Relaxed structures from a DFT study of Cl at the coincidence interface of Rh(111) with TiN(001)

They can include metastable forms and reference structures, such as a clean host or a free molecule. Learned potentials proposed many of the starting structures, and made any amorphous part.

A periodic cell (ClN44Rh95Ti44), relaxed in r2SCAN with the first 38 atoms held:
184
Lattice="-2.6874 9.3093 0 -10.7495 0 0 0.4083 1.3822 21.9983" pbc="T T T"
N -6.881 10.196 18.382
Ti -6.222 1.343 18.542
N -8.317 1.757 18.542
N -1.761 2.547 18.546
Ti -3.831 2.932 18.534
N -5.904 3.469 18.491
Ti -7.936 3.831 18.547
N -10.029 4.297 18.529
N -3.457 5.067 18.523
Ti -5.543 5.539 18.524
N -7.606 6.022 18.494
N -11.761 6.814 18.474
N -5.158 7.612 18.507
Ti -7.256 8.15 18.543
N -9.307 8.539 18.509
Ti -4.852 9.744 18.547
Ti -10.439 2.173 18.62
Ti -1.404 4.754 18.635
Ti -9.648 6.369 18.592
Ti -3.11 7.27 18.577
Ti -11.348 8.917 18.623
N -2.752 9.334 18.558
Rh -2.211 2.111 20.636
Rh -3.568 4.478 20.612
Rh -7.611 6.613 20.608
Rh -4.902 6.829 20.635
Rh -8.946 8.991 20.632
Rh -7.676 2.021 20.659
Rh -6.253 4.283 20.658
Rh -3.489 9.085 20.696
Rh -4.891 2.052 20.825
Rh -9.053 4.38 20.77
Rh -6.227 9.084 20.819
Rh -2.175 6.724 20.885
Rh -10.283 2.064 21.022
Rh -0.878 4.394 21.004
Rh -10.323 6.718 20.964
Rh -11.631 9.037 21.001
Rh -6.682 4.552 0.895
Rh -8.039 6.876 0.94
Rh -8.038 2.235 0.952
Rh -5.34 2.245 0.954
Rh -2.684 2.252 1.021
Rh -9.357 4.574 1.038
Rh -4.012 4.6 0.952
Rh -5.332 6.921 0.969
Rh -9.394 9.205 0.957
Rh -6.682 9.237 0.984
Rh -10.691 2.244 1.146
Rh -1.298 4.562 1.144
Rh -10.689 6.912 1.11
Rh -2.652 6.888 1.097
Rh -12.03 9.235 1.133
Rh -4.012 9.22 1.051
Rh -5.355 3.802 3.12
Rh -6.692 6.119 3.141
Rh -6.685 1.473 3.184
Rh -4.02 1.472 3.169
Rh -1.324 1.473 3.221
Rh -8.006 3.806 3.181
Rh -2.683 3.808 3.212
Rh -9.343 6.133 3.235
Rh -4.027 6.132 3.186
Rh -8.032 8.448 3.176
Rh -5.366 8.453 3.178
Rh -2.65 8.453 3.235
Rh -9.337 1.483 3.256
Rh -10.684 3.81 3.261
Rh -12.041 6.134 3.256
Rh -10.684 8.458 3.259
Rh -2.688 0.706 5.341
Rh -10.701 0.71 5.377
Rh -7.997 0.716 5.442
Rh -5.369 0.705 5.402
Rh -9.341 3.049 5.431
Rh -6.697 3.037 5.415
Rh -4.035 3.038 5.351
Rh -1.306 3.04 5.361
Rh -10.691 5.379 5.443
Rh -8.029 5.366 5.438
Rh -5.371 5.362 5.354
Rh -2.655 5.362 5.355
Rh -12.039 7.699 5.43
Rh -6.713 7.69 5.38
Rh -4 7.679 5.352
Rh -9.365 7.691 5.486
Rh -10.708 2.272 7.513
Rh -2.67 2.28 7.474
Rh -4.004 4.607 7.485
Rh -1.314 4.594 7.514
Rh -5.339 6.938 7.509
Rh -2.651 6.915 7.537
Rh -6.707 9.257 7.543
Rh -4.023 9.251 7.451
Rh -5.358 2.262 7.574
Rh -6.692 4.586 7.6
Rh -12.036 9.268 7.557
Rh -7.994 2.278 7.7
Rh -9.347 4.613 7.697
Rh -10.722 6.946 7.704
Rh -8.03 6.91 7.674
Rh -9.356 9.239 7.767
Rh -9.385 1.539 9.74
Rh -3.969 1.507 9.704
Rh -1.359 1.581 9.656
Rh -10.791 3.815 9.742
Rh -5.285 3.83 9.738
Rh -2.66 3.824 9.697
Rh -4.023 6.096 9.69
Rh -5.342 8.449 9.713
Rh -12.116 6.101 9.764
Rh -6.63 6.123 9.779
Rh -7.931 8.432 9.984
Rh -10.758 8.485 10.01
Cl -2.92 8.853 9.971
Rh -6.631 1.48 10.074
Rh -8.036 3.812 10.084
Rh -9.418 6.153 10.084
Ti -1.735 2.608 11.996
Ti -3.435 5.066 11.968
Ti -4.116 0.816 12.083
Ti -8.373 1.724 12.125
Ti -5.869 3.406 12.1
Ti -10.072 4.24 12.096
Ti -7.602 5.943 12.119
Ti -11.792 6.81 12.117
Ti -5.134 7.547 12.116
Ti -9.333 8.506 12.146
N -6.273 1.311 12.186
N -7.973 3.833 12.206
N -9.679 6.351 12.2
N -7.256 8.067 12.174
N -11.416 8.896 12.162
N -10.425 2.142 12.319
N -3.8 2.984 12.313
N -1.381 4.675 12.339
N -5.515 5.501 12.304
N -3.091 7.209 12.322
Ti -2.748 9.38 12.33
N -4.78 9.752 12.309
N -6.875 10.184 14.248
Ti -6.264 1.318 14.287
N -8.342 1.722 14.279
Ti -10.424 2.182 14.35
N -1.739 2.567 14.321
Ti -3.798 2.994 14.291
N -5.895 3.411 14.27
Ti -7.978 3.839 14.315
N -10.053 4.267 14.291
Ti -1.377 4.694 14.314
N -3.449 5.098 14.32
Ti -5.529 5.515 14.309
N -7.611 5.953 14.267
Ti -9.689 6.357 14.304
N -11.76 6.798 14.286
Ti -3.094 7.174 14.324
N -5.168 7.636 14.282
Ti -7.252 8.069 14.29
N -9.324 8.494 14.258
Ti -11.385 8.907 14.323
N -2.721 9.338 14.342
Ti -4.807 9.768 14.316
N -6.269 1.318 16.414
Ti -8.344 1.727 16.414
N -3.818 2.995 16.44
Ti -5.902 3.44 16.391
N -7.975 3.853 16.435
Ti -10.048 4.267 16.443
N -5.528 5.534 16.442
Ti -7.615 5.994 16.395
N -9.683 6.393 16.437
Ti -11.756 6.809 16.437
Ti -5.164 7.626 16.402
N -7.243 8.082 16.419
Ti -9.323 8.519 16.38
Ti -2.719 9.345 16.412
Ti -6.871 10.181 16.364
N -10.415 2.155 16.49
Ti -1.74 2.576 16.454
N -1.374 4.682 16.485
Ti -3.442 5.091 16.455
N -3.086 7.218 16.469
N -11.392 8.928 16.46
N -4.799 9.76 16.453

A periodic cell (ClN44Rh95Ti44), relaxed in r2SCAN with the first 38 atoms held:
184
Lattice="-2.6874 9.3093 0 -10.7495 0 0 0.4083 1.3822 21.9983" pbc="T T T"
N -6.881 10.196 18.382
Ti -6.222 1.343 18.542
N -8.317 1.757 18.542
N -1.761 2.547 18.546
Ti -3.831 2.932 18.534
N -5.904 3.469 18.491
Ti -7.936 3.831 18.547
N -10.029 4.297 18.529
N -3.457 5.067 18.523
Ti -5.543 5.539 18.524
N -7.606 6.022 18.494
N -11.761 6.814 18.474
N -5.158 7.612 18.507
Ti -7.256 8.15 18.543
N -9.307 8.539 18.509
Ti -4.852 9.744 18.547
Ti -10.439 2.173 18.62
Ti -1.404 4.754 18.635
Ti -9.648 6.369 18.592
Ti -3.11 7.27 18.577
Ti -11.348 8.917 18.623
N -2.752 9.334 18.558
Rh -2.211 2.111 20.636
Rh -3.568 4.478 20.612
Rh -7.611 6.613 20.608
Rh -4.902 6.829 20.635
Rh -8.946 8.991 20.632
Rh -7.676 2.021 20.659
Rh -6.253 4.283 20.658
Rh -3.489 9.085 20.696
Rh -4.891 2.052 20.825
Rh -9.053 4.38 20.77
Rh -6.227 9.084 20.819
Rh -2.175 6.724 20.885
Rh -10.283 2.064 21.022
Rh -0.878 4.394 21.004
Rh -10.323 6.718 20.964
Rh -11.631 9.037 21.001
Rh -8.039 2.215 0.943
Rh -5.336 2.231 0.947
Rh -6.68 4.531 0.892
Rh -8.04 6.854 0.929
Rh -9.396 9.185 0.949
Rh -2.677 2.231 1.023
Rh -9.358 4.555 1.039
Rh -4.008 4.584 0.953
Rh -5.332 6.902 0.969
Rh -6.679 9.218 0.976
Rh -4.006 9.199 1.049
Rh -10.683 2.223 1.149
Rh -1.294 4.545 1.145
Rh -10.693 6.896 1.108
Rh -2.65 6.869 1.098
Rh -12.031 9.218 1.135
Rh -4.012 1.448 3.146
Rh -5.35 3.772 3.122
Rh -6.689 6.086 3.134
Rh -6.681 1.448 3.16
Rh -1.316 1.445 3.22
Rh -8.005 3.767 3.174
Rh -2.678 3.777 3.206
Rh -9.342 6.088 3.215
Rh -4.024 6.099 3.187
Rh -8.032 8.419 3.155
Rh -5.361 8.425 3.173
Rh -2.646 8.422 3.239
Rh -9.337 1.451 3.263
Rh -10.686 3.776 3.267
Rh -12.041 6.103 3.259
Rh -10.686 8.433 3.258
Rh -5.354 0.673 5.338
Rh -2.658 0.667 5.341
Rh -4.019 2.993 5.347
Rh -5.369 5.315 5.346
Rh -6.716 7.654 5.349
Rh -10.694 0.67 5.393
Rh -9.347 2.994 5.447
Rh -6.7 2.961 5.415
Rh -1.299 2.992 5.372
Rh -10.688 5.33 5.446
Rh -8.028 5.299 5.409
Rh -2.648 5.321 5.359
Rh -9.362 7.637 5.408
Rh -4.001 7.64 5.354
Rh -12.022 7.673 5.446
Rh -8.002 0.663 5.463
Rh -2.652 2.232 7.491
Rh -1.313 4.542 7.532
Rh -4.011 4.556 7.486
Rh -5.353 6.875 7.495
Rh -2.665 6.852 7.522
Rh -6.668 9.24 7.503
Rh -3.999 9.184 7.501
Rh -10.714 2.216 7.552
Rh -5.348 2.247 7.557
Rh -6.696 4.523 7.589
Rh -8.024 6.781 7.603
Rh -12.066 9.206 7.614
Rh -7.996 2.223 7.713
Rh -9.355 4.542 7.709
Rh -10.741 6.866 7.692
Cl -8.9 8.858 8.212
Rh -1.318 1.431 9.726
Rh -3.966 1.466 9.711
Rh -5.308 3.787 9.728
Rh -2.673 3.756 9.708
Rh -4.036 6.086 9.694
Rh -5.345 8.413 9.677
Rh -9.434 1.431 9.763
Rh -10.807 3.742 9.751
Rh -6.655 6.071 9.776
Rh -1.413 6.052 9.765
Rh -2.731 8.406 9.758
Rh -8.076 3.766 10.093
Rh -9.466 6.1 10.134
Rh -10.893 8.423 10.125
Rh -6.669 1.479 10.162
Rh -7.946 8.399 10.23
Ti -1.74 2.631 11.987
Ti -3.444 5.079 11.971
Ti -5.111 7.575 11.973
Ti -4.131 0.861 12.117
Ti -8.39 1.767 12.148
Ti -5.882 3.421 12.099
Ti -10.088 4.267 12.112
Ti -7.604 5.955 12.118
Ti -11.816 6.835 12.101
Ti -2.756 9.453 12.091
N -6.282 1.326 12.235
N -7.978 3.86 12.219
N -9.687 6.374 12.225
N -7.244 8.078 12.213
N -11.393 8.936 12.208
N -10.435 2.187 12.328
N -3.814 2.995 12.318
N -1.389 4.707 12.34
N -5.517 5.522 12.306
N -3.091 7.227 12.314
Ti -9.368 8.541 12.256
N -4.796 9.779 12.292
Ti -6.274 1.339 14.311
N -8.352 1.744 14.292
Ti -10.438 2.179 14.346
N -1.746 2.586 14.321
Ti -3.8 3.01 14.298
N -5.898 3.432 14.278
Ti -7.983 3.861 14.327
N -10.061 4.282 14.297
Ti -1.39 4.718 14.316
N -3.452 5.118 14.319
Ti -5.52 5.544 14.301
N -7.611 5.969 14.275
Ti -9.695 6.373 14.314
N -11.77 6.819 14.288
Ti -3.101 7.242 14.3
N -5.164 7.657 14.279
Ti -7.224 8.071 14.294
N -9.329 8.51 14.297
Ti -11.427 8.928 14.339
N -2.725 9.357 14.293
Ti -4.782 9.767 14.3
N -6.873 10.199 14.26
N -6.27 1.328 16.423
Ti -8.35 1.74 16.42
N -3.819 3.004 16.441
Ti -5.9 3.452 16.395
N -7.977 3.862 16.44
Ti -10.053 4.279 16.445
N -5.528 5.545 16.441
Ti -7.613 5.999 16.402
N -9.685 6.401 16.442
Ti -11.765 6.816 16.441
Ti -5.159 7.636 16.416
N -7.241 8.089 16.419
Ti -9.324 8.526 16.387
Ti -2.726 9.354 16.437
N -4.796 9.767 16.445
Ti -6.866 10.189 16.366
N -10.42 2.161 16.488
Ti -1.743 2.583 16.451
N -1.377 4.691 16.484
Ti -3.445 5.108 16.451
N -3.089 7.23 16.463
N -11.4 8.94 16.461

A periodic cell (ClN44Rh95Ti44), relaxed in r2SCAN with the first 38 atoms held:
184
Lattice="-2.6874 9.3093 0 -10.7495 0 0 0.4083 1.3822 21.9983" pbc="T T T"
N -6.881 10.196 18.382
Ti -6.222 1.343 18.542
N -8.317 1.757 18.542
N -1.761 2.547 18.546
Ti -3.831 2.932 18.534
N -5.904 3.469 18.491
Ti -7.936 3.831 18.547
N -10.029 4.297 18.529
N -3.457 5.067 18.523
Ti -5.543 5.539 18.524
N -7.606 6.022 18.494
N -11.761 6.814 18.474
N -5.158 7.612 18.507
Ti -7.256 8.15 18.543
N -9.307 8.539 18.509
Ti -4.852 9.744 18.547
Ti -10.439 2.173 18.62
Ti -1.404 4.754 18.635
Ti -9.648 6.369 18.592
Ti -3.11 7.27 18.577
Ti -11.348 8.917 18.623
N -2.752 9.334 18.558
Rh -2.211 2.111 20.636
Rh -3.568 4.478 20.612
Rh -7.611 6.613 20.608
Rh -4.902 6.829 20.635
Rh -8.946 8.991 20.632
Rh -7.676 2.021 20.659
Rh -6.253 4.283 20.658
Rh -3.489 9.085 20.696
Rh -4.891 2.052 20.825
Rh -9.053 4.38 20.77
Rh -6.227 9.084 20.819
Rh -2.175 6.724 20.885
Rh -10.283 2.064 21.022
Rh -0.878 4.394 21.004
Rh -10.323 6.718 20.964
Rh -11.631 9.037 21.001
Rh -6.676 4.543 0.888
Rh -8.037 6.867 0.941
Rh -8.036 2.225 0.954
Rh -5.336 2.235 0.955
Rh -2.68 2.236 1.021
Rh -9.352 4.566 1.036
Rh -4.003 4.586 0.969
Rh -5.335 6.909 0.97
Rh -9.392 9.194 0.957
Rh -6.68 9.225 0.986
Rh -10.688 2.233 1.145
Rh -1.295 4.553 1.143
Rh -10.688 6.904 1.115
Rh -2.65 6.884 1.103
Rh -12.029 9.226 1.136
Rh -4.012 9.207 1.052
Rh -5.362 3.783 3.129
Rh -6.693 6.103 3.144
Rh -6.677 1.455 3.178
Rh -4.018 1.454 3.171
Rh -1.32 1.454 3.223
Rh -8.008 3.787 3.186
Rh -2.69 3.787 3.202
Rh -9.343 6.118 3.24
Rh -4.032 6.114 3.186
Rh -8.032 8.434 3.181
Rh -5.366 8.439 3.184
Rh -2.648 8.431 3.236
Rh -9.332 1.457 3.258
Rh -10.69 3.795 3.251
Rh -12.04 6.113 3.26
Rh -10.681 8.444 3.269
Rh -1.341 3.029 5.346
Rh -10.707 0.659 5.384
Rh -5.36 0.682 5.409
Rh -2.655 0.685 5.378
Rh -9.324 3.036 5.365
Rh -6.673 3.01 5.417
Rh -4.019 3.01 5.36
Rh -5.357 5.341 5.355
Rh -2.658 5.343 5.355
Rh -8.008 5.354 5.435
Rh -12.029 7.673 5.431
Rh -6.706 7.673 5.38
Rh -3.999 7.661 5.36
Rh -8.006 0.679 5.481
Rh -10.696 5.356 5.454
Rh -9.355 7.67 5.496
Cl -10.249 2.499 7.413
Rh -2.642 2.232 7.503
Rh -3.994 4.579 7.493
Rh -1.339 4.59 7.53
Rh -5.354 6.9 7.51
Rh -2.648 6.882 7.523
Rh -4.002 9.185 7.515
Rh -5.332 2.23 7.58
Rh -6.66 4.576 7.594
Rh -12.041 9.184 7.625
Rh -6.682 9.232 7.554
Rh -10.696 6.931 7.714
Rh -8.012 6.899 7.691
Rh -7.896 2.217 7.797
Rh -9.319 4.678 7.761
Rh -9.328 9.203 7.793
Rh -3.944 1.469 9.715
Rh -1.303 1.464 9.707
Rh -5.277 3.789 9.739
Rh -2.641 3.772 9.693
Rh -4.009 6.106 9.698
Rh -5.326 8.436 9.704
Rh -2.699 8.437 9.741
Rh -10.787 3.744 9.792
Rh -12.127 6.087 9.767
Rh -6.625 6.091 9.792
Rh -9.454 1.461 9.858
Rh -7.927 8.402 10.03
Rh -10.807 8.471 10.046
Rh -6.624 1.44 10.105
Rh -8.037 3.778 10.11
Rh -9.417 6.138 10.115
Ti -1.75 2.606 11.974
Ti -3.442 5.073 11.962
Ti -5.121 7.568 12.023
Ti -4.137 0.828 12.095
Ti -8.378 1.73 12.112
Ti -5.872 3.415 12.107
Ti -10.106 4.264 12.083
Ti -7.603 5.957 12.13
Ti -11.813 6.843 12.1
Ti -2.761 9.429 12.089
N -6.274 1.318 12.203
N -7.984 3.844 12.216
N -9.686 6.366 12.211
N -7.255 8.073 12.178
Ti -9.332 8.513 12.177
N -11.386 8.907 12.191
N -10.437 2.172 12.318
N -3.812 2.99 12.312
N -1.395 4.692 12.345
N -5.518 5.512 12.3
N -3.09 7.222 12.308
N -4.794 9.768 12.305
Ti -6.276 1.326 14.295
N -8.348 1.731 14.28
Ti -10.434 2.167 14.333
N -1.744 2.575 14.322
Ti -3.798 2.993 14.291
N -5.899 3.422 14.273
Ti -7.987 3.847 14.31
N -10.061 4.274 14.295
Ti -1.39 4.71 14.311
N -3.453 5.11 14.318
Ti -5.521 5.532 14.301
N -7.612 5.962 14.269
Ti -9.696 6.367 14.305
N -11.767 6.812 14.282
Ti -3.095 7.235 14.301
N -5.165 7.648 14.275
Ti -7.238 8.076 14.294
N -9.324 8.502 14.268
Ti -11.409 8.917 14.321
N -2.722 9.347 14.293
Ti -4.783 9.76 14.299
N -6.874 10.189 14.251
N -6.27 1.322 16.416
Ti -8.349 1.732 16.415
Ti -1.741 2.578 16.45
N -3.82 3.001 16.439
Ti -5.901 3.445 16.39
N -7.978 3.857 16.433
Ti -10.053 4.272 16.443
Ti -3.445 5.102 16.449
N -5.528 5.541 16.438
Ti -7.615 5.999 16.393
N -9.685 6.397 16.437
Ti -11.761 6.815 16.436
Ti -5.16 7.632 16.408
N -7.242 8.085 16.419
Ti -9.323 8.522 16.381
Ti -2.722 9.352 16.433
N -4.796 9.763 16.445
Ti -6.87 10.184 16.362
N -10.419 2.157 16.484
N -1.376 4.686 16.483
N -3.087 7.226 16.462
N -11.398 8.935 16.455

A periodic cell (ClN44Rh96Ti44), relaxed in r2SCAN with the first 38 atoms held:
185
Lattice="-2.6874 9.3093 0 -10.7495 0 0 0.4083 1.3822 21.9983" pbc="T T T"
N -6.881 10.196 18.382
Ti -6.222 1.343 18.542
N -8.317 1.757 18.542
N -1.761 2.547 18.546
Ti -3.831 2.932 18.534
N -5.904 3.469 18.491
Ti -7.936 3.831 18.547
N -10.029 4.297 18.529
N -3.457 5.067 18.523
Ti -5.543 5.539 18.524
N -7.606 6.022 18.494
N -11.761 6.814 18.474
N -5.158 7.612 18.507
Ti -7.256 8.15 18.543
N -9.307 8.539 18.509
Ti -4.852 9.744 18.547
Ti -10.439 2.173 18.62
Ti -1.404 4.754 18.635
Ti -9.648 6.369 18.592
Ti -3.11 7.27 18.577
Ti -11.348 8.917 18.623
N -2.752 9.334 18.558
Rh -2.211 2.111 20.636
Rh -3.568 4.478 20.612
Rh -7.611 6.613 20.608
Rh -4.902 6.829 20.635
Rh -8.946 8.991 20.632
Rh -7.676 2.021 20.659
Rh -6.253 4.283 20.658
Rh -3.489 9.085 20.696
Rh -4.891 2.052 20.825
Rh -9.053 4.38 20.77
Rh -6.227 9.084 20.819
Rh -2.175 6.724 20.885
Rh -10.283 2.064 21.022
Rh -0.878 4.394 21.004
Rh -10.323 6.718 20.964
Rh -11.631 9.037 21.001
Rh -8.047 2.227 0.935
Rh -5.338 2.242 0.938
Rh -6.684 4.542 0.885
Rh -4.014 4.592 0.945
Rh -8.041 6.865 0.926
Rh -9.399 9.195 0.935
Rh -2.681 2.244 1.003
Rh -9.359 4.559 1.021
Rh -5.335 6.912 0.962
Rh -6.681 9.229 0.969
Rh -4.017 9.213 1.031
Rh -10.701 2.235 1.128
Rh -1.299 4.557 1.134
Rh -10.693 6.904 1.095
Rh -2.658 6.88 1.086
Rh -12.038 9.231 1.118
Rh -6.685 1.473 3.129
Rh -4.018 1.469 3.13
Rh -5.355 3.79 3.11
Rh -6.69 6.104 3.121
Rh -8.03 8.44 3.138
Rh -9.346 1.479 3.23
Rh -1.328 1.461 3.203
Rh -10.69 3.791 3.242
Rh -8.01 3.789 3.159
Rh -2.687 3.792 3.189
Rh -12.05 6.115 3.236
Rh -9.346 6.108 3.196
Rh -4.03 6.115 3.173
Rh -5.366 8.443 3.159
Rh -2.66 8.442 3.211
Rh -10.698 8.454 3.218
Rh -5.338 0.704 5.314
Rh -2.67 0.692 5.329
Rh -4.019 3.023 5.329
Rh -1.313 3.015 5.349
Rh -5.367 5.34 5.334
Rh -2.658 5.343 5.342
Rh -6.705 7.681 5.338
Rh -4.007 7.671 5.326
Rh -10.711 0.705 5.363
Rh -8.043 0.709 5.375
Rh -9.354 3.028 5.421
Rh -6.698 3.007 5.384
Rh -10.693 5.336 5.398
Rh -8.03 5.325 5.386
Rh -12.058 7.7 5.381
Rh -9.363 7.671 5.354
Rh -2.662 2.244 7.48
Rh -10.73 2.257 7.527
Rh -5.327 2.274 7.546
Rh -4.004 4.579 7.476
Rh -1.326 4.557 7.512
Rh -7.95 6.843 7.535
Rh -10.81 6.856 7.521
Rh -5.342 6.911 7.477
Rh -2.681 6.894 7.492
Rh -6.7 9.231 7.54
Rh -4.002 9.221 7.471
Rh -9.358 9.403 7.457
Rh -6.681 4.551 7.57
Rh -12.069 9.255 7.609
Rh -8.027 2.296 7.719
Rh -9.35 4.581 7.717
Cl -9.443 7.886 8.985
Rh -5.281 8.426 9.649
Rh -3.952 1.478 9.682
Rh -1.323 1.454 9.711
Rh -10.819 3.752 9.745
Rh -5.29 3.772 9.722
Rh -2.661 3.78 9.702
Rh -4.017 6.094 9.683
Rh -1.413 6.087 9.745
Rh -2.769 8.433 9.691
Rh -9.474 1.503 9.769
Rh -6.604 6.044 9.775
Rh -8.018 3.722 10.119
Rh -6.618 1.402 10.152
Rh -9.429 5.938 10.21
Rh -7.729 8.39 10.306
Rh -11.042 8.553 10.335
Ti -1.738 2.618 11.982
Ti -3.442 5.065 11.953
Ti -5.098 7.551 12.043
Ti -8.371 1.756 12.15
Ti -5.872 3.407 12.11
Ti -2.752 9.441 12.106
Ti -4.124 0.868 12.162
N -6.274 1.315 12.235
N -7.968 3.835 12.239
Ti -10.089 4.232 12.178
Ti -7.589 5.932 12.151
Ti -11.818 6.78 12.167
N -10.432 2.169 12.336
N -3.807 2.978 12.323
N -5.506 5.506 12.322
N -9.684 6.378 12.29
N -3.087 7.204 12.332
N -7.217 8.061 12.273
Ti -9.339 8.487 12.335
N -11.42 8.932 12.311
N -4.788 9.77 12.309
N -1.387 4.689 12.358
Ti -6.27 1.333 14.321
N -8.347 1.735 14.305
N -1.743 2.573 14.334
Ti -3.794 3.004 14.311
N -5.892 3.419 14.286
Ti -7.97 3.841 14.343
N -10.058 4.266 14.317
Ti -1.395 4.695 14.342
N -3.448 5.104 14.334
Ti -5.51 5.524 14.32
N -7.603 5.952 14.295
Ti -9.694 6.348 14.348
N -11.769 6.8 14.315
Ti -3.1 7.225 14.326
N -5.154 7.644 14.291
Ti -7.208 8.063 14.316
N -9.322 8.499 14.332
Ti -11.432 8.929 14.348
N -2.729 9.348 14.313
Ti -4.776 9.762 14.316
N -6.868 10.192 14.275
Ti -10.434 2.164 14.364
N -6.268 1.324 16.431
Ti -8.348 1.738 16.436
N -3.817 2.999 16.448
Ti -5.898 3.444 16.402
N -7.974 3.855 16.449
N -5.525 5.538 16.45
Ti -7.607 5.987 16.416
Ti -5.154 7.628 16.422
N -7.237 8.082 16.431
Ti -9.322 8.52 16.398
Ti -6.863 10.188 16.374
N -10.418 2.155 16.498
Ti -1.74 2.576 16.46
Ti -10.05 4.272 16.451
N -1.376 4.684 16.495
Ti -3.445 5.099 16.462
N -9.683 6.394 16.46
Ti -11.768 6.81 16.453
N -3.087 7.224 16.475
N -11.401 8.934 16.472
Ti -2.727 9.351 16.452
N -4.794 9.762 16.453

A slab (ClN44Rh96Ti44), relaxed in r2SCAN with the first 38 atoms held:
185
Lattice="-2.6874 9.3093 0 -10.7495 0 0 0 0 32.61" pbc="T T F"
N -4.193 0.887 12.735
N -5.904 3.469 12.844
N -7.606 6.022 12.847
N -11.761 6.814 12.827
N -0.064 0.025 12.911
Ti -2.164 0.435 12.9
Ti -6.222 1.343 12.895
N -8.317 1.757 12.895
N -1.761 2.547 12.899
Ti -3.831 2.932 12.887
Ti -7.936 3.831 12.899
N -10.029 4.297 12.882
N -3.457 5.067 12.876
Ti -5.543 5.539 12.877
Ti -9.648 6.369 12.945
Ti -3.11 7.27 12.93
N -5.158 7.612 12.86
Ti -7.256 8.15 12.896
N -9.307 8.539 12.862
Ti -10.439 2.173 12.973
Ti -1.404 4.754 12.988
Ti -11.348 8.917 12.976
Rh -7.676 2.021 15.012
Rh -2.211 2.111 14.989
Rh -6.253 4.283 15.011
Rh -3.568 4.478 14.965
Rh -7.611 6.613 14.961
Rh -4.902 6.829 14.988
Rh -8.946 8.991 14.985
Rh -3.489 9.085 15.049
Rh -9.053 4.38 15.123
Rh -4.891 2.052 15.178
Rh -2.175 6.724 15.238
Rh -6.227 9.084 15.172
Rh -10.323 6.718 15.317
Rh -10.283 2.064 15.375
Rh -11.627 4.394 15.357
Rh -11.631 9.037 15.354
Cl -11.762 6.812 4.098
Ti -11.761 6.814 6.449
N -2.109 0.465 6.518
N -6.268 1.319 6.513
N -10.417 2.161 6.533
N -3.817 3.006 6.515
N -7.974 3.856 6.524
N -5.528 5.545 6.518
N -7.242 8.084 6.511
N -1.377 4.678 6.561
N -9.668 6.387 6.561
N -3.103 7.242 6.564
N -11.395 8.953 6.559
Ti -0.027 0.034 6.681
Ti -4.189 0.889 6.656
Ti -8.347 1.745 6.686
Ti -1.735 2.577 6.685
Ti -5.897 3.434 6.67
Ti -10.057 4.287 6.679
Ti -3.441 5.126 6.673
Ti -7.608 5.969 6.678
Ti -5.164 7.661 6.675
Ti -9.332 8.503 6.668
N -4.189 0.889 8.622
N -5.895 3.433 8.643
N -11.76 6.815 8.626
N -5.159 7.657 8.65
N -9.324 8.509 8.646
N -0.031 0.043 8.664
Ti -2.111 0.452 8.669
Ti -6.267 1.323 8.663
N -8.345 1.735 8.662
Ti -10.416 2.161 8.691
N -1.739 2.586 8.663
Ti -3.817 3.002 8.664
Ti -7.975 3.866 8.677
N -10.053 4.277 8.66
Ti -1.368 4.734 8.675
N -3.448 5.122 8.658
Ti -5.523 5.548 8.67
N -7.613 5.974 8.653
Ti -9.718 6.398 8.672
Ti -3.055 7.229 8.675
Ti -7.247 8.086 8.661
Ti -11.404 8.897 8.677
Ti -4.185 0.888 10.699
Ti -5.902 3.448 10.719
Ti -7.615 5.993 10.735
Ti -5.16 7.641 10.731
Ti -9.325 8.521 10.73
Ti -0.031 0.04 10.76
N -2.105 0.458 10.8
N -6.271 1.323 10.791
Ti -8.347 1.743 10.751
N -10.417 2.158 10.836
Ti -1.736 2.572 10.753
N -3.817 3.004 10.791
N -7.977 3.858 10.809
Ti -10.057 4.282 10.767
N -1.374 4.695 10.829
Ti -3.438 5.101 10.751
N -5.528 5.545 10.795
N -9.686 6.4 10.813
Ti -11.759 6.815 10.789
N -3.083 7.233 10.816
N -7.244 8.088 10.79
N -11.397 8.934 10.826
Rh -6.31 1.255 17.31
Rh -3.597 1.29 17.347
Rh -7.644 3.593 17.308
Rh -4.938 3.609 17.324
Rh -6.281 5.912 17.262
Rh -3.611 5.964 17.317
Rh -7.64 8.236 17.3
Rh -4.936 8.282 17.338
Rh -0.931 1.276 17.405
Rh -2.283 3.616 17.377
Rh -8.962 5.929 17.389
Rh -8.952 1.286 17.491
Rh -10.301 3.605 17.502
Rh -11.655 5.929 17.502
Rh -13.01 8.255 17.453
Rh -10.297 8.27 17.464
Rh -4.941 0.496 19.528
Rh -6.284 2.83 19.524
Rh -3.612 2.831 19.539
Rh -7.614 5.152 19.529
Rh -4.946 5.157 19.503
Rh -6.285 7.474 19.509
Rh -10.328 0.501 19.602
Rh -7.61 0.502 19.604
Rh -2.272 0.504 19.554
Rh -8.954 2.83 19.615
Rh -0.932 2.829 19.594
Rh -10.303 5.155 19.619
Rh -2.282 5.158 19.584
Rh -11.66 7.484 19.618
Rh -8.951 7.478 19.573
Rh -3.623 7.486 19.563
Rh -4.948 2.046 21.76
Rh -2.269 2.049 21.764
Rh -10.32 2.057 21.789
Rh -7.622 2.054 21.784
Rh -11.666 4.381 21.784
Rh -8.962 4.381 21.785
Rh -6.284 4.373 21.761
Rh -3.614 4.378 21.759
Rh -10.312 6.71 21.793
Rh -7.622 6.7 21.764
Rh -4.951 6.703 21.752
Rh -2.262 6.706 21.78
Rh -11.661 9.04 21.794
Rh -8.967 9.03 21.777
Rh -6.293 9.027 21.756
Rh -3.607 9.03 21.774
Rh -3.606 1.269 23.944
Rh -0.92 1.275 23.946
Rh -4.946 3.598 23.949
Rh -2.265 3.601 23.944
Rh -6.286 5.925 23.948
Rh -3.609 5.927 23.944
Rh -4.952 8.252 23.945
Rh -8.975 1.28 23.964
Rh -6.284 1.272 23.959
Rh -10.319 3.607 23.958
Rh -7.625 3.603 23.962
Rh -11.666 5.932 23.959
Rh -8.969 5.931 23.962
Rh -13.011 8.258 23.954
Rh -10.316 8.26 23.964
Rh -7.629 8.251 23.953
Rh -10.323 0.5 26.105
Rh -7.631 0.5 26.114
Rh -4.942 0.491 26.11
Rh -2.26 0.495 26.099
Rh -8.976 2.83 26.112
Rh -6.287 2.821 26.113
Rh -3.603 2.819 26.1
Rh -0.918 2.826 26.101
Rh -4.945 5.146 26.105
Rh -10.322 5.156 26.109
Rh -7.63 5.151 26.114
Rh -2.262 5.153 26.101
Rh -11.666 7.483 26.109
Rh -8.974 7.481 26.114
Rh -6.287 7.473 26.107
Rh -3.605 7.478 26.101
